Relaxed structures from a DFT study of C2 adsorbed on Ni/Si-terminated NiSi(111) precovered with 13.0 Si per nm²

They can include metastable forms and reference structures, such as a clean host or a free molecule. Learned potentials proposed many of the starting structures, and made any amorphous part.

A slab (C2Ni42Si63), relaxed in rev-vdW-DF2 with the first 51 atoms held:
107
Lattice="12.2077 0 0 -3.6401 9.4845 0 0 0 25" pbc="T T F"
Si 10.925 0.632 6
Si 5.643 3.794 6
Si 0.36 6.955 6
Ni 10.224 2.833 6.214
Ni 4.942 5.995 6.214
Ni -0.341 9.156 6.214
Si 5.426 0.475 6.349
Si 0.144 3.637 6.349
Si 7.069 6.798 6.349
Si 1.746 1.488 6.425
Si 8.671 4.65 6.425
Si 3.389 7.811 6.425
Ni 3.874 2.291 6.56
Ni -1.409 5.453 6.56
Ni 5.516 8.614 6.56
Si 8.455 1.331 6.774
Si 3.172 4.492 6.774
Si -2.11 7.654 6.774
Ni 6.365 2.25 7.511
Ni 1.083 5.412 7.511
Ni 8.008 8.573 7.511
Ni -0.119 1.743 7.78
Ni 6.806 4.905 7.78
Ni 1.523 8.066 7.78
Si 9.998 2.662 8.517
Si 4.716 5.824 8.517
Si -0.567 8.985 8.517
Ni 2.372 1.702 8.731
Ni 9.297 4.863 8.731
Ni 4.015 8.025 8.731
Si 6.102 0.357 8.942
Si 4.499 2.505 8.866
Si 0.82 3.518 8.942
Si -0.783 5.667 8.866
Si 7.745 6.68 8.942
Si 6.142 8.828 8.866
Ni 8.229 1.16 9.077
Ni 2.947 4.321 9.077
Ni -2.336 7.483 9.077
Si 0.603 0.2 9.291
Si 7.528 3.361 9.291
Si 2.246 6.522 9.291
Ni 10.721 1.119 10.028
Ni 5.438 4.28 10.028
Ni 0.156 7.441 10.028
Ni 4.236 0.612 10.296
Ni -1.046 3.773 10.296
Ni 5.879 6.934 10.296
Si 2.147 1.531 11.033
Si 9.072 4.692 11.033
Si 3.789 7.854 11.033
Ni 6.691 0.579 11.285
Si 8.836 1.348 11.344
Ni 1.414 3.754 11.264
Ni 8.336 6.894 11.257
Si -1.733 7.662 11.35
Si 3.563 4.516 11.361
Si 5.186 2.393 11.491
Si -0.109 5.549 11.496
Si 6.842 8.715 11.474
Ni 0.394 0.015 11.626
Si -0.291 2.229 11.75
Ni 7.307 3.173 11.664
Ni 2.024 6.336 11.663
Si 6.618 5.38 11.758
Si 1.343 8.546 11.771
Ni 9.797 3.111 12.507
Ni -0.769 9.426 12.511
Ni 4.505 6.274 12.575
Ni 3.298 2.603 12.774
Ni -1.999 5.779 12.801
Ni 4.944 8.927 12.778
Si 1.281 3.404 13.646
Si 6.577 0.178 13.679
Si 8.178 6.549 13.669
Ni 7.551 8.866 13.847
Si 9.508 1.184 13.856
Ni 5.808 2.425 13.95
Si 4.22 4.311 13.916
Si -1.09 7.516 13.889
Si 1.184 0.314 14.029
Ni -0.54 1.931 13.976
Ni 6.413 4.979 13.981
Ni 0.499 5.655 13.962
Si 2.785 6.611 14.047
Ni 1.093 8.203 14.017
Si 8.108 3.412 14.064
Si 5.746 7.383 14.215
Si 3.915 0.999 14.295
Si -1.408 4.175 14.32
Si 6.477 1.384 15.935
Si 0.609 2.25 15.946
Si 1.069 4.563 15.935
Si 10.937 0.769 16.004
Si 5.579 3.639 16.048
Si 8.142 8.036 16.014
Si 2.194 8.571 16.015
Si 8.799 1.801 16.097
Si 0.349 6.95 16.065
C 5.641 7.27 16.069
Si -1.736 8.147 16.103
Si 3.408 4.676 16.18
Si 7.359 5.196 16.165
Si 2.548 0.928 16.254
Si 9.419 4.06 16.296
Si 3.87 6.951 16.331
C 6.874 6.895 16.703

A slab (C2Ni42Si63), relaxed in rev-vdW-DF2 with the first 51 atoms held:
107
Lattice="12.2077 0 0 -3.6401 9.4845 0 0 0 25" pbc="T T F"
Si 10.925 0.632 6
Si 5.643 3.794 6
Si 0.36 6.955 6
Ni 10.224 2.833 6.214
Ni 4.942 5.995 6.214
Ni -0.341 9.156 6.214
Si 5.426 0.475 6.349
Si 0.144 3.637 6.349
Si 7.069 6.798 6.349
Si 1.746 1.488 6.425
Si 8.671 4.65 6.425
Si 3.389 7.811 6.425
Ni 3.874 2.291 6.56
Ni -1.409 5.453 6.56
Ni 5.516 8.614 6.56
Si 8.455 1.331 6.774
Si 3.172 4.492 6.774
Si -2.11 7.654 6.774
Ni 6.365 2.25 7.511
Ni 1.083 5.412 7.511
Ni 8.008 8.573 7.511
Ni -0.119 1.743 7.78
Ni 6.806 4.905 7.78
Ni 1.523 8.066 7.78
Si 9.998 2.662 8.517
Si 4.716 5.824 8.517
Si -0.567 8.985 8.517
Ni 2.372 1.702 8.731
Ni 9.297 4.863 8.731
Ni 4.015 8.025 8.731
Si 6.102 0.357 8.942
Si 4.499 2.505 8.866
Si 0.82 3.518 8.942
Si -0.783 5.667 8.866
Si 7.745 6.68 8.942
Si 6.142 8.828 8.866
Ni 8.229 1.16 9.077
Ni 2.947 4.321 9.077
Ni -2.336 7.483 9.077
Si 0.603 0.2 9.291
Si 7.528 3.361 9.291
Si 2.246 6.522 9.291
Ni 10.721 1.119 10.028
Ni 5.438 4.28 10.028
Ni 0.156 7.441 10.028
Ni 4.236 0.612 10.296
Ni -1.046 3.773 10.296
Ni 5.879 6.934 10.296
Si 2.147 1.531 11.033
Si 9.072 4.692 11.033
Si 3.789 7.854 11.033
Ni 6.703 0.573 11.204
Si 8.832 1.347 11.343
Ni 1.409 3.736 11.28
Ni 8.333 6.904 11.278
Si 3.562 4.499 11.359
Si -1.728 7.664 11.355
Si 5.184 2.38 11.493
Si -0.095 5.547 11.489
Si 6.829 8.717 11.473
Ni 7.298 3.179 11.645
Ni 2.033 6.323 11.641
Ni 0.384 0.012 11.671
Si -0.315 2.229 11.774
Si 6.619 5.386 11.774
Si 1.341 8.547 11.779
Ni 9.752 3.087 12.544
Ni 4.503 6.274 12.517
Ni -0.755 9.442 12.515
Ni 3.319 2.63 12.807
Ni -1.982 5.739 12.791
Ni 4.949 8.929 12.782
Si 6.541 0.287 13.531
Si 1.296 3.408 13.669
Si 8.213 6.506 13.67
Si -1.042 7.492 13.832
Si 9.482 1.153 13.919
Si 4.154 4.407 13.94
Ni 7.482 8.796 13.924
Si 1.164 0.265 14.01
Ni -0.544 1.889 14.005
Ni 5.787 2.501 13.953
Ni 6.348 5.065 14.021
Ni 0.52 5.661 13.962
Si 2.798 6.802 13.986
Si 7.977 3.335 14.051
Ni 1.094 8.304 14.066
Si 3.916 1.03 14.338
Si -1.362 4.14 14.31
Si 5.644 7.332 14.251
Si 0.711 2.26 15.907
Si 8.045 7.774 15.949
Si 1.12 4.62 15.965
Si 7.53 5.447 15.976
Si 4.14 7.291 16.035
Si -1.856 8.077 16.005
Si 11.118 0.641 16.072
Si 5.905 1.728 16.12
Si 9.287 3.914 16.105
Si 0.248 6.924 16.059
Si 9.002 1.581 16.223
Si 5.6 4.049 16.171
Si 3.456 5.05 16.187
Si 2.528 0.814 16.266
Si 1.462 8.951 16.339
C 7.433 0.709 16.6
C 3.36 8.882 16.592

A slab (C2Ni42Si63), relaxed in rev-vdW-DF2 with the first 51 atoms held:
107
Lattice="12.2077 0 0 -3.6401 9.4845 0 0 0 25" pbc="T T F"
Si 10.925 0.632 6
Si 5.643 3.794 6
Si 0.36 6.955 6
Ni 10.224 2.833 6.214
Ni 4.942 5.995 6.214
Ni -0.341 9.156 6.214
Si 5.426 0.475 6.349
Si 0.144 3.637 6.349
Si 7.069 6.798 6.349
Si 1.746 1.488 6.425
Si 8.671 4.65 6.425
Si 3.389 7.811 6.425
Ni 3.874 2.291 6.56
Ni -1.409 5.453 6.56
Ni 5.516 8.614 6.56
Si 8.455 1.331 6.774
Si 3.172 4.492 6.774
Si -2.11 7.654 6.774
Ni 6.365 2.25 7.511
Ni 1.083 5.412 7.511
Ni 8.008 8.573 7.511
Ni -0.119 1.743 7.78
Ni 6.806 4.905 7.78
Ni 1.523 8.066 7.78
Si 9.998 2.662 8.517
Si 4.716 5.824 8.517
Si -0.567 8.985 8.517
Ni 2.372 1.702 8.731
Ni 9.297 4.863 8.731
Ni 4.015 8.025 8.731
Si 6.102 0.357 8.942
Si 4.499 2.505 8.866
Si 0.82 3.518 8.942
Si -0.783 5.667 8.866
Si 7.745 6.68 8.942
Si 6.142 8.828 8.866
Ni 8.229 1.16 9.077
Ni 2.947 4.321 9.077
Ni -2.336 7.483 9.077
Si 0.603 0.2 9.291
Si 7.528 3.361 9.291
Si 2.246 6.522 9.291
Ni 10.721 1.119 10.028
Ni 5.438 4.28 10.028
Ni 0.156 7.441 10.028
Ni 4.236 0.612 10.296
Ni -1.046 3.773 10.296
Ni 5.879 6.934 10.296
Si 2.147 1.531 11.033
Si 9.072 4.692 11.033
Si 3.789 7.854 11.033
Ni 6.687 0.571 11.288
Si 8.842 1.344 11.345
Ni 1.396 3.739 11.262
Si 3.547 4.473 11.34
Ni 8.33 6.897 11.294
Si -1.738 7.669 11.361
Si 5.192 2.383 11.482
Si -0.142 5.548 11.489
Si 6.841 8.711 11.483
Ni 7.312 3.159 11.642
Ni 1.998 6.308 11.61
Ni 0.384 0.016 11.654
Si -0.303 2.224 11.761
Si 6.636 5.376 11.782
Si 1.342 8.538 11.8
Ni 9.797 3.109 12.514
Ni 4.5 6.238 12.473
Ni -0.767 9.431 12.52
Ni 3.305 2.592 12.77
Ni -2.019 5.79 12.821
Ni 4.946 8.937 12.752
Si 6.596 0.198 13.699
Si 1.29 3.402 13.654
Si 9.513 1.174 13.869
Si 4.252 4.308 13.86
Ni 0.475 5.644 13.922
Si 2.694 6.503 13.864
Si 8.209 6.536 13.866
Si -1.061 7.518 13.9
Si 1.173 0.279 14.047
Ni -0.53 1.917 13.997
Ni 5.833 2.463 13.953
Ni 6.394 5.04 14.031
Ni 7.454 8.806 13.952
Si 8.103 3.393 14.056
Ni 1.14 8.202 14.084
Si 5.577 7.307 14.193
Si 3.931 1.008 14.303
Si -1.402 4.172 14.316
Si 0.647 2.29 15.945
Si 1.131 4.632 15.923
Si 10.955 0.763 16.034
Si 6.469 1.441 15.955
Si 3.491 4.937 16.04
Si 8.189 7.987 16.011
Si 2.328 8.596 16.044
Si 8.806 1.804 16.099
Si 5.613 3.75 16.057
Si 7.515 5.276 16.056
Si 0.416 7 16.099
Si -1.687 8.164 16.131
Si 4.25 7.193 16.179
Si 2.573 0.951 16.263
Si 9.492 4.045 16.324
C 7.066 6.89 17.073
C 5.817 7.244 17.112

A slab (C2Ni42Si63), relaxed in rev-vdW-DF2 with the first 51 atoms held:
107
Lattice="12.2077 0 0 -3.6401 9.4845 0 0 0 25" pbc="T T F"
Si 10.925 0.632 6
Si 5.643 3.794 6
Si 0.36 6.955 6
Ni 10.224 2.833 6.214
Ni 4.942 5.995 6.214
Ni -0.341 9.156 6.214
Si 5.426 0.475 6.349
Si 0.144 3.637 6.349
Si 7.069 6.798 6.349
Si 1.746 1.488 6.425
Si 8.671 4.65 6.425
Si 3.389 7.811 6.425
Ni 3.874 2.291 6.56
Ni -1.409 5.453 6.56
Ni 5.516 8.614 6.56
Si 8.455 1.331 6.774
Si 3.172 4.492 6.774
Si -2.11 7.654 6.774
Ni 6.365 2.25 7.511
Ni 1.083 5.412 7.511
Ni 8.008 8.573 7.511
Ni -0.119 1.743 7.78
Ni 6.806 4.905 7.78
Ni 1.523 8.066 7.78
Si 9.998 2.662 8.517
Si 4.716 5.824 8.517
Si -0.567 8.985 8.517
Ni 2.372 1.702 8.731
Ni 9.297 4.863 8.731
Ni 4.015 8.025 8.731
Si 6.102 0.357 8.942
Si 4.499 2.505 8.866
Si 0.82 3.518 8.942
Si -0.783 5.667 8.866
Si 7.745 6.68 8.942
Si 6.142 8.828 8.866
Ni 8.229 1.16 9.077
Ni 2.947 4.321 9.077
Ni -2.336 7.483 9.077
Si 0.603 0.2 9.291
Si 7.528 3.361 9.291
Si 2.246 6.522 9.291
Ni 10.721 1.119 10.028
Ni 5.438 4.28 10.028
Ni 0.156 7.441 10.028
Ni 4.236 0.612 10.296
Ni -1.046 3.773 10.296
Ni 5.879 6.934 10.296
Si 2.147 1.531 11.033
Si 9.072 4.692 11.033
Si 3.789 7.854 11.033
Ni 6.689 0.58 11.273
Si 8.836 1.35 11.346
Ni 1.404 3.746 11.274
Ni 8.345 6.904 11.255
Si 3.56 4.503 11.368
Si -1.723 7.668 11.35
Si 5.185 2.389 11.483
Si -0.098 5.555 11.486
Si 6.838 8.713 11.474
Ni 0.387 0.012 11.643
Ni 7.303 3.171 11.673
Ni 2.035 6.331 11.682
Si -0.303 2.226 11.764
Si 6.622 5.388 11.753
Si 1.341 8.541 11.776
Ni 9.781 3.106 12.516
Ni -0.77 9.436 12.512
Ni 4.496 6.26 12.575
Ni 4.938 8.938 12.746
Ni 3.294 2.585 12.761
Ni -1.978 5.768 12.793
Si 8.211 6.578 13.638
Si 6.57 0.171 13.672
Si 1.29 3.404 13.677
Si 9.493 1.177 13.876
Si 4.25 4.267 13.899
Si -1.06 7.516 13.866
Ni 7.512 8.856 13.908
Si 1.19 0.3 14.037
Ni -0.548 1.916 14.002
Ni 5.834 2.439 13.972
Si 8.036 3.452 14.046
Ni 6.404 5.091 13.978
Ni 0.483 5.634 13.956
Ni 1.128 8.179 14.029
Si 2.773 6.481 14.107
Si 5.681 7.392 14.229
Si 3.921 0.984 14.296
Si -1.42 4.164 14.323
Si 0.657 2.224 15.93
Si 8.11 7.843 15.93
Si 6.534 1.311 15.97
Si 0.938 4.603 15.996
Si 7.436 5.564 16.036
Si 2.251 8.531 16.035
Si 10.984 0.676 16.053
Si 8.838 1.736 16.119
Si 5.215 3.235 16.148
Si 3.257 4.598 16.116
Si 0.336 7.017 16.07
Si 4.269 7.346 16.096
Si -1.767 8.197 16.055
Si 9.276 4.045 16.177
Si 2.622 0.95 16.324
C 5.78 4.997 16.685
C 4.591 5.697 16.862

A slab (C2Ni42Si63), relaxed in rev-vdW-DF2 with the first 51 atoms held:
107
Lattice="12.2077 0 0 -3.6401 9.4845 0 0 0 25" pbc="T T F"
Si 10.925 0.632 6
Si 5.643 3.794 6
Si 0.36 6.955 6
Ni 10.224 2.833 6.214
Ni 4.942 5.995 6.214
Ni -0.341 9.156 6.214
Si 5.426 0.475 6.349
Si 0.144 3.637 6.349
Si 7.069 6.798 6.349
Si 1.746 1.488 6.425
Si 8.671 4.65 6.425
Si 3.389 7.811 6.425
Ni 3.874 2.291 6.56
Ni -1.409 5.453 6.56
Ni 5.516 8.614 6.56
Si 8.455 1.331 6.774
Si 3.172 4.492 6.774
Si -2.11 7.654 6.774
Ni 6.365 2.25 7.511
Ni 1.083 5.412 7.511
Ni 8.008 8.573 7.511
Ni -0.119 1.743 7.78
Ni 6.806 4.905 7.78
Ni 1.523 8.066 7.78
Si 9.998 2.662 8.517
Si 4.716 5.824 8.517
Si -0.567 8.985 8.517
Ni 2.372 1.702 8.731
Ni 9.297 4.863 8.731
Ni 4.015 8.025 8.731
Si 6.102 0.357 8.942
Si 4.499 2.505 8.866
Si 0.82 3.518 8.942
Si -0.783 5.667 8.866
Si 7.745 6.68 8.942
Si 6.142 8.828 8.866
Ni 8.229 1.16 9.077
Ni 2.947 4.321 9.077
Ni -2.336 7.483 9.077
Si 0.603 0.2 9.291
Si 7.528 3.361 9.291
Si 2.246 6.522 9.291
Ni 10.721 1.119 10.028
Ni 5.438 4.28 10.028
Ni 0.156 7.441 10.028
Ni 4.236 0.612 10.296
Ni -1.046 3.773 10.296
Ni 5.879 6.934 10.296
Si 2.147 1.531 11.033
Si 9.072 4.692 11.033
Si 3.789 7.854 11.033
Ni 6.689 0.57 11.265
Ni 1.405 3.74 11.296
Ni 8.334 6.897 11.285
Si 8.839 1.337 11.358
Si 3.551 4.5 11.354
Si -1.724 7.662 11.356
Si 5.157 2.376 11.481
Si -0.096 5.555 11.49
Si 6.829 8.712 11.485
Ni 7.287 3.151 11.615
Ni 0.378 0.02 11.663
Ni 2.025 6.336 11.661
Si -0.312 2.229 11.778
Si 6.619 5.379 11.766
Si 1.328 8.546 11.759
Ni 9.769 3.112 12.538
Ni 4.51 6.27 12.52
Ni -0.778 9.432 12.498
Ni 3.283 2.584 12.806
Ni -1.975 5.76 12.782
Ni 4.956 8.936 12.793
Si 6.565 0.236 13.647
Si 1.276 3.365 13.703
Si 8.212 6.52 13.661
Si 9.494 1.186 13.917
Ni 5.73 2.469 13.928
Si 7.932 3.368 13.889
Si 4.179 4.338 13.869
Ni 0.502 5.64 13.934
Ni 7.422 8.802 13.948
Si 1.11 0.117 14.045
Ni -0.557 1.897 14.011
Ni 6.351 5.05 14.009
Si 2.792 6.577 14.044
Si -1.135 7.504 13.957
Ni 1.08 8.221 13.978
Si 3.878 0.962 14.33
Si -1.395 4.166 14.331
Si 5.544 7.33 14.32
Si 6.418 1.487 15.92
Si 1.109 4.649 15.946
Si 8.121 7.766 15.878
Si 2.321 8.622 15.883
Si 0.586 2.29 15.963
Si 5.59 3.85 16.049
Si 7.472 5.45 15.954
Si 0.433 7.07 15.97
Si 10.914 0.673 16.058
Si 8.772 1.853 16.137
Si 3.457 4.995 16.074
Si 2.337 0.727 16.159
Si 9.412 4.13 16.291
Si 4.187 7.233 16.282
Si -1.768 7.881 16.543
C 10.104 5.246 17.587
C -1.906 6.469 17.754
